Relaxed surfaces of InZn9C10N20 (P1)

Miller indices refer to the conventional cell with roughly a = 10.4 Å, b = 10.4 Å, c = 10.3 Å, alpha = 91.7°, beta = 92.6°, gamma = 74.0°. A slab's termination, or an adsorbate's site, needn't be the most stable one. Unless it was free, the lattice is the bulk crystal's, which may come from another functional.

A (111) slab (40 C, 4 In, 80 N and 36 Zn atoms), relaxed in r2SCAN with the first 78 atoms held:
160
Lattice="12.6199 0 0 -6.2266 13.5377 0 0 0 25.507" pbc="T T F"
N 4.596 0.82 10.385
N 10.868 3.621 10.371
N -1.579 9.025 10.394
N 4.718 11.793 10.421
C 4.598 7.718 10.649
C -2.006 4.756 10.755
C -1.986 10.104 10.803
Zn -4.392 11.471 10.825
C 4.268 12.867 10.801
Zn 8.012 0.668 10.912
Zn 8.273 6.165 10.945
Zn 1.698 3.224 11.022
N 10.017 0.402 11.14
C 3.874 1.561 11.075
In 4.835 4.548 11.148
N -2.315 5.888 11.093
Zn 2.026 8.747 11.081
N 0.414 1.643 11.18
N 3.99 8.63 11.225
N -2.419 11.191 11.161
N 0.843 7.156 11.28
N 0.758 12.551 11.288
N 7.294 4.542 11.36
N 7.086 9.949 11.367
Zn 11.07 2.023 11.51
Zn -1.18 7.437 11.509
Zn 5.088 10.222 11.547
Zn -1.233 12.761 11.453
C 0.885 0.592 11.551
C 1.139 6.022 11.647
C 7.569 3.407 11.686
C 7.524 8.851 11.693
C 1.198 11.471 11.662
N 3.24 2.299 11.787
N -4.859 13.062 11.95
N 7.738 2.243 12.058
N 1.38 4.894 12.054
N 7.937 7.764 12.068
N 1.597 10.394 12.08
N -1.557 13.137 13.427
N 11.065 2.269 13.519
N -1.397 7.683 13.516
N 4.825 4.965 13.608
N 4.846 10.409 13.593
C 5.068 0.674 13.865
C -1.193 3.378 13.903
C 5.203 6.073 13.929
C -1.033 8.797 13.865
Zn 7.504 2.001 14.032
Zn 7.605 7.409 14.043
C 5.197 11.506 13.971
Zn 1.204 4.742 14.077
Zn 1.389 10.142 14.08
In -4.885 12.849 14.069
N -0.796 4.481 14.244
N 5.619 7.209 14.185
N -0.623 9.91 14.175
N 5.497 1.74 14.286
N 5.597 12.629 14.301
N 8.734 5.824 14.4
N 2.445 8.498 14.396
N 8.669 0.442 14.469
N 2.355 3.212 14.615
Zn 4.443 8.726 14.611
N -3.71 11.161 14.557
Zn -1.657 11.53 14.6
Zn 10.657 0.702 14.651
Zn 4.427 3.372 14.659
C 8.325 4.721 14.735
Zn -1.872 6.129 14.678
C 1.993 7.421 14.763
C 2.094 12.85 14.794
C 2.001 2.094 14.915
C -4.167 10.063 14.894
N 7.955 3.615 15.115
N 1.572 6.345 15.163
N 1.801 11.727 15.173
N 8.054 8.974 15.254
N 4.829 13.121 7.344
N 3.851 7.963 7.438
N -1.5 10.501 7.39
N 4.636 2.461 7.483
N -1.35 5.115 7.525
C 11.403 0.696 7.6
C 5.127 3.537 7.574
N 5.648 4.693 7.648
C -0.919 6.211 7.645
C -1.148 11.618 7.608
N -0.479 7.402 7.745
C 4.609 8.892 7.671
N -0.806 1.864 7.818
N -0.756 12.801 7.785
N 5.373 9.831 7.925
In 1.629 7.555 7.961
N 8.717 3.214 8.116
N 2.278 0.374 8.179
Zn 7.487 4.709 8.152
N -3.894 8.616 8.181
Zn 7.304 9.949 8.211
Zn 1.087 12.928 8.183
Zn 1.046 1.861 8.263
Zn 10.752 3.435 8.336
N 2.532 5.675 8.283
Zn 4.54 6.142 8.336
N 2.366 11.455 8.276
Zn 4.345 0.78 8.402
Zn -1.761 8.872 8.353
Zn 4.448 11.595 8.417
C 8.302 2.122 8.494
C 8.403 7.473 8.511
C -4.356 12.793 8.466
C 2.057 4.596 8.631
C 1.975 10.377 8.693
N -4.722 11.687 8.842
N 7.933 1.044 8.92
N 8.142 6.354 8.905
N 1.654 3.527 9.028
N 1.627 9.294 9.146
N 5.206 6.843 10.069
N 1.694 0.963 15.289
N -1.402 11.949 16.5
N 10.973 0.978 16.601
N 4.682 3.649 16.634
N -1.6 6.377 16.601
N 4.666 9.062 16.574
C -1.806 13 16.938
C 10.654 2.085 17.011
C 4.338 4.758 17.011
C 4.418 10.189 16.979
C -2.024 7.426 17.107
Zn 8.224 3.411 17.198
N 10.28 3.198 17.346
N 3.935 5.872 17.315
Zn 1.864 6.11 17.262
N 4.094 11.318 17.316
Zn 1.991 11.513 17.269
N 3.986 0.519 17.43
Zn 5.235 1.979 17.432
Zn -1.106 4.706 17.378
Zn 5.13 7.388 17.414
Zn 8.229 8.731 17.419
Zn 5.283 12.834 17.371
Zn 1.999 0.675 17.466
N 7.119 1.873 17.648
N -2.439 8.467 17.557
N -5.452 12.71 17.636
N 0.768 4.55 17.669
N 0.906 10.007 17.697
N 6.991 7.266 17.768
C 7.6 0.733 17.88
C 7.457 6.109 17.941
C 1.338 8.859 17.905
C -5.095 11.529 17.913
C 1.203 3.41 17.971
N 7.906 5.028 18.142
N 1.835 13.205 18.134
N 1.708 7.748 18.175
N 7.822 10.419 18.198
N 1.597 2.335 18.293
In -1.186 10.439 18.692

A (1-10) slab (40 C, 4 In, 80 N and 36 Zn atoms), relaxed in r2SCAN with the first 74 atoms held:
160
Lattice="10.2765 0 0 0.9254 16.4856 0 0 0 26.2836" pbc="T T F"
N 5.913 2.629 10.932
N 10.186 5.92 11.05
N 8.487 12.393 10.966
C 5.281 9.702 11.134
N 2.493 15.691 11.207
C 6.993 2.991 11.381
Zn 3.524 5.172 11.444
C 1.03 6.32 11.355
C 9.553 12.804 11.413
Zn 1.85 11.818 11.518
Zn 6.134 15.119 11.45
C 3.59 16.124 11.491
Zn 9.517 1.882 11.596
N 2.171 6.685 11.605
In 7.826 8.485 11.615
N 6.366 10.036 11.626
N 3.813 0.052 11.67
N 2.911 3.334 11.809
N 8.098 3.315 11.789
N 10.639 13.169 11.835
Zn 4.361 1.921 11.946
Zn 2.864 8.52 11.928
N 5.51 13.278 11.899
N 8.923 0.05 12.005
N 7.264 6.499 11.958
N 1.342 9.905 11.965
Zn 6.939 11.898 12.095
C 1.81 2.997 12.221
Zn 8.792 5.111 12.221
Zn 0.945 15.034 12.174
C 6.128 6.121 12.263
C 4.397 12.907 12.26
C 8.723 16.153 12.289
C 10.532 9.528 12.355
N 5.055 5.678 12.608
N 7.626 15.723 12.628
N 0.728 2.633 12.664
N 3.315 12.501 12.66
N 9.452 9.127 12.804
N 4.05 8.479 13.48
N 4.694 1.905 13.955
C 4.196 9.494 14.114
N 7.349 11.805 14.072
N 8.955 5.071 14.187
N 1.236 15.088 14.208
C 5.334 2.828 14.436
C 7.989 12.751 14.509
C 1.926 16.046 14.521
Zn 7.513 15.424 14.615
Zn 0.661 2.327 14.662
Zn 4.937 5.549 14.68
Zn 3.224 12.098 14.673
N 1.665 0.557 14.78
C 9.323 6.084 14.797
N 4.357 10.493 14.836
N 5.95 3.783 14.89
N 7.177 8.824 14.937
Zn 9.167 8.872 14.854
N 8.592 13.734 14.92
Zn 3.624 0.626 15
N 8.978 2.111 15.048
N 5.577 15.368 15.007
N 3.03 5.413 15.061
In 1.862 7.618 15.056
N 1.28 12.075 15.131
Zn 6.27 10.619 15.25
Zn 7.879 3.848 15.277
C 6.588 7.823 15.331
Zn 10.527 13.816 15.336
C 8.335 1.143 15.395
C 2.343 4.485 15.434
N 9.722 7.053 15.4
C 4.928 14.388 15.364
C 10.882 11.119 15.491
N 3.997 0.117 6.898
C 4.095 1.173 7.429
N 5.571 9.96 7.76
N 7.334 3.36 7.986
N 9.879 13.191 8.028
N 4.217 2.271 8.088
N 1.056 6.855 8.075
C 6.106 10.985 8.055
C 10.26 14.328 8.108
C 7.818 4.421 8.206
C 1.684 7.858 8.158
N 2.348 8.929 8.215
N 10.751 15.47 8.159
N 6.687 12.062 8.336
N 8.362 5.54 8.416
In 2.804 16.101 8.462
Zn 2.935 3.512 8.638
Zn 7.173 6.997 8.643
Zn 4.262 8.848 8.592
Zn 5.606 13.628 8.593
Zn 8.874 0.5 8.699
N 5.239 7.018 8.709
Zn 1.304 10.48 8.651
N 3.695 13.619 8.661
N 9.629 10.29 8.784
N 6.952 0.5 8.872
Zn 5.991 2.299 8.856
N 1.001 3.771 8.863
Zn 10.248 5.555 8.928
Zn 8.556 12.15 8.87
C 4.582 6.032 9.058
C 8.95 9.345 9.115
C 2.986 12.741 9.099
C 7.244 15.981 9.146
C 0.296 2.825 9.206
N 3.903 5.104 9.46
N 8.21 8.437 9.514
N 6.598 15.009 9.514
N 9.862 1.917 9.608
N 2.227 11.885 9.574
N 4.237 9.326 10.651
N 7.62 0.216 15.799
N 1.583 3.598 15.841
N 5.98 6.85 15.754
N 4.234 13.466 15.756
N 10.16 10.218 15.9
N 3.644 1.024 17.053
N 6.222 10.898 17.234
N 7.921 4.048 17.269
N 10.494 14.221 17.34
N 1.898 7.399 17.488
C 4.665 1.428 17.556
Zn 1.955 0.42 17.732
C 8.946 4.569 17.692
C 7.263 11.292 17.721
C 1.315 14.642 17.668
Zn 1.259 3.691 17.842
Zn 10.348 6.949 17.764
Zn 5.504 6.972 17.804
C 2.948 7.919 17.764
Zn 4.458 10.259 17.751
Zn 3.852 13.506 17.764
In 7.299 0.318 17.935
Zn 6.166 3.757 17.935
N 4.08 8.394 17.915
N 2.451 15.033 17.901
N 5.746 1.822 18.009
N 10.014 5.037 18.041
Zn 9.835 10.203 17.975
N 8.361 11.641 18.146
Zn 8.923 13.451 18.126
N 0.728 1.799 18.226
N 4.941 5.136 18.243
N 3.286 11.704 18.19
N 9.244 8.401 18.333
C 2.109 11.396 18.506
N 7.674 14.879 18.51
C 9.893 1.431 18.625
C 3.792 4.722 18.553
C 8.064 8.034 18.565
C 6.446 14.572 18.619
N 6.969 7.647 18.825
N 1.003 11.108 18.841
N 5.313 14.272 18.76
N 2.731 4.3 18.886
N 8.83 1.077 19.075

A (010) slab (40 C, 4 In, 80 N and 36 Zn atoms), relaxed in r2SCAN with the first 115 atoms held:
160
Lattice="10.2765 0 0 -0.5189 10.3731 0 0 0 36.8332" pbc="T T F"
N 9.486 1.258 11.383
Zn 2.824 2.091 11.526
N 3.993 6.212 11.52
Zn 2.923 7.863 11.468
N 0.964 7.784 11.684
N 0.027 4.848 12.101
C 1.109 4.29 12.231
N 2.21 3.772 12.353
N 7.397 3.775 12.381
C 0.3 8.417 12.496
N 3.951 9.25 12.523
Zn 5.887 8.968 12.8
C 3.302 10.245 12.836
C 6.292 3.784 12.902
N 3.151 0.858 13.096
Zn 3.661 4.977 13.104
Zn 9.42 0.309 13.206
N -0.39 8.987 13.328
Zn 8.817 4.795 13.406
N 5.212 3.798 13.479
N 7.485 0.122 13.586
N 8.222 6.498 14.195
C 7.097 6.974 14.203
N 6 7.522 14.195
N 0.173 1.567 14.428
C 6.882 0.652 14.51
N 3.113 6.292 14.46
C 9.774 2.544 14.723
Zn 2.117 1.27 14.777
C 1.964 6.512 14.854
N 9.077 3.522 14.963
Zn 9.595 7.793 14.975
Zn 5.163 2.795 15.219
N 0.867 6.683 15.343
N 6.242 1.137 15.432
Zn 4.508 7.285 15.497
N 3.25 2.643 15.624
N 1.689 10.098 16.13
C 2.771 9.533 16.201
N 3.884 9.019 16.261
N 9.014 9.066 16.378
Zn 8.06 3.941 16.596
N 6.07 4.029 16.559
C 3.089 2.997 16.805
C 5.481 5.064 16.855
C 7.927 9.1 16.935
Zn 5.313 10.233 16.945
N 4.888 6.102 17.116
In 0.755 5.059 17.198
N 8.615 5.716 17.269
N 6.861 9.154 17.54
Zn 0.224 9.946 17.451
N 2.943 3.417 17.926
N 8.345 2.491 18.068
C 9.425 1.9 18.18
N 0.235 1.364 18.26
C 8.216 6.119 18.337
N 5.259 1.053 18.45
N 1.923 6.812 18.536
Zn 3.83 6.472 18.756
C 1.236 7.775 18.804
C 4.174 1.019 19.044
N 0.487 8.735 19.022
Zn 1.757 2.44 19.133
Zn 6.772 8.186 19.316
In 6.719 2.278 19.402
N 7.848 6.552 19.437
N 3.118 1.002 19.635
N 4.843 8.002 19.663
N 6.157 4.063 20.337
C 5.021 4.548 20.326
N 3.948 5.109 20.321
N 1.064 3.701 20.505
C 4.227 8.484 20.604
N 7.871 9.425 20.555
Zn -0.446 9.019 20.73
C 7.747 0.031 20.868
C -0.077 3.838 20.926
Zn 7.685 5.325 20.973
N 7.053 1.021 21.129
N 9.079 3.97 21.411
Zn 3.036 0.202 21.496
N 3.587 8.924 21.548
Zn 2.417 4.803 21.553
N 1.077 0.123 21.712
N -0.379 7.56 22.129
C 0.703 7.002 22.259
N 1.804 6.484 22.381
N 6.991 6.487 22.409
C 0.412 0.756 22.524
N 4.064 1.589 22.551
Zn 6 1.307 22.828
C 3.415 2.584 22.864
C 5.886 6.496 22.93
N 2.744 3.57 23.124
Zn 3.254 7.689 23.132
Zn 9.013 3.021 23.234
N 9.999 1.326 23.355
Zn 8.41 7.507 23.434
N 4.806 6.51 23.507
N 7.079 2.834 23.614
N 7.816 9.21 24.223
C 6.691 9.686 24.231
N 5.594 10.234 24.223
C 6.476 3.364 24.537
N 10.043 4.279 24.455
N 2.706 9.004 24.488
Zn 1.711 3.982 24.805
C 9.368 5.256 24.751
C 1.557 9.224 24.882
Zn 9.708 0.131 25.003
N 8.671 6.234 24.991
Zn 4.757 5.507 25.247
N 0.461 9.395 25.37
N 5.835 3.849 25.46
N 9.691 2.664 7.686
In 1.432 2.13 8.106
N 2.523 4.04 8.322
C 8.909 3.037 8.524
C 1.792 4.967 8.782
Zn 4.193 3.734 9.19
N 1.108 5.852 9.184
N 8.041 3.373 9.349
Zn 7.386 5.076 9.842
N 5.397 5.176 9.801
N 1.345 1.579 10.248
N 4.245 2.103 10.162
N 8.346 6.62 10.356
C 5.342 1.591 10.509
C 4.718 5.752 10.649
Zn -0.038 6.327 10.665
N 6.358 1.07 10.85
C 0.261 1.413 10.8
C 7.603 7.511 10.856
Zn 7.855 2.283 11.032
N 6.868 8.345 11.27
Zn 4.072 10.012 25.507
N 2.816 5.432 25.612
N 3.945 1.382 26.243
C 2.847 1.9 26.228
N 1.778 2.509 26.189
N 9.11 1.194 26.498
Zn 7.482 6.054 26.456
C 2.356 5.748 26.73
N 5.668 6.542 26.837
C 5.236 7.749 26.841
C 7.943 1.306 26.948
N 4.794 8.838 26.883
Zn 5.391 2.555 27.053
Zn 0.149 2.343 27.171
N 6.853 1.396 27.41
N 1.873 6.056 27.793
N 7.872 4.982 28.033
C 8.906 4.378 28.237
N 9.949 3.759 28.443
N 4.804 3.68 28.539
Zn 1.398 4.574 28.872
C 3.711 3.532 29.118
In 5.815 5.581 29.073
N 2.659 3.421 29.701
